Relaxed crystal structures

Be2PbSiP4 (I-4), relaxed in r2SCAN+rVV10:
{"group": "I-4", "cell": {"a": 5.292, "c": 10.602}, "sites": [["Be", "2a", 0, 0, 0], ["Be", "2c", 0, 0.5, 0.25], ["Pb", "2b", 0, 0, 0.5], ["Si", "2d", 0, 0.5, 0.75], ["P", "8g", 0.2123, 0.2207, 0.1355]]}

BePbP2 (I-42d), relaxed in r2SCAN+rVV10:
{"group": "I-42d", "cell": {"a": 5.479, "c": 11.038}, "sites": [["Be", "4a", 0, 0, 0], ["Pb", "4b", 0, 0, 0.5], ["P", "8d", 0.1836, 0.25, 0.125]]}
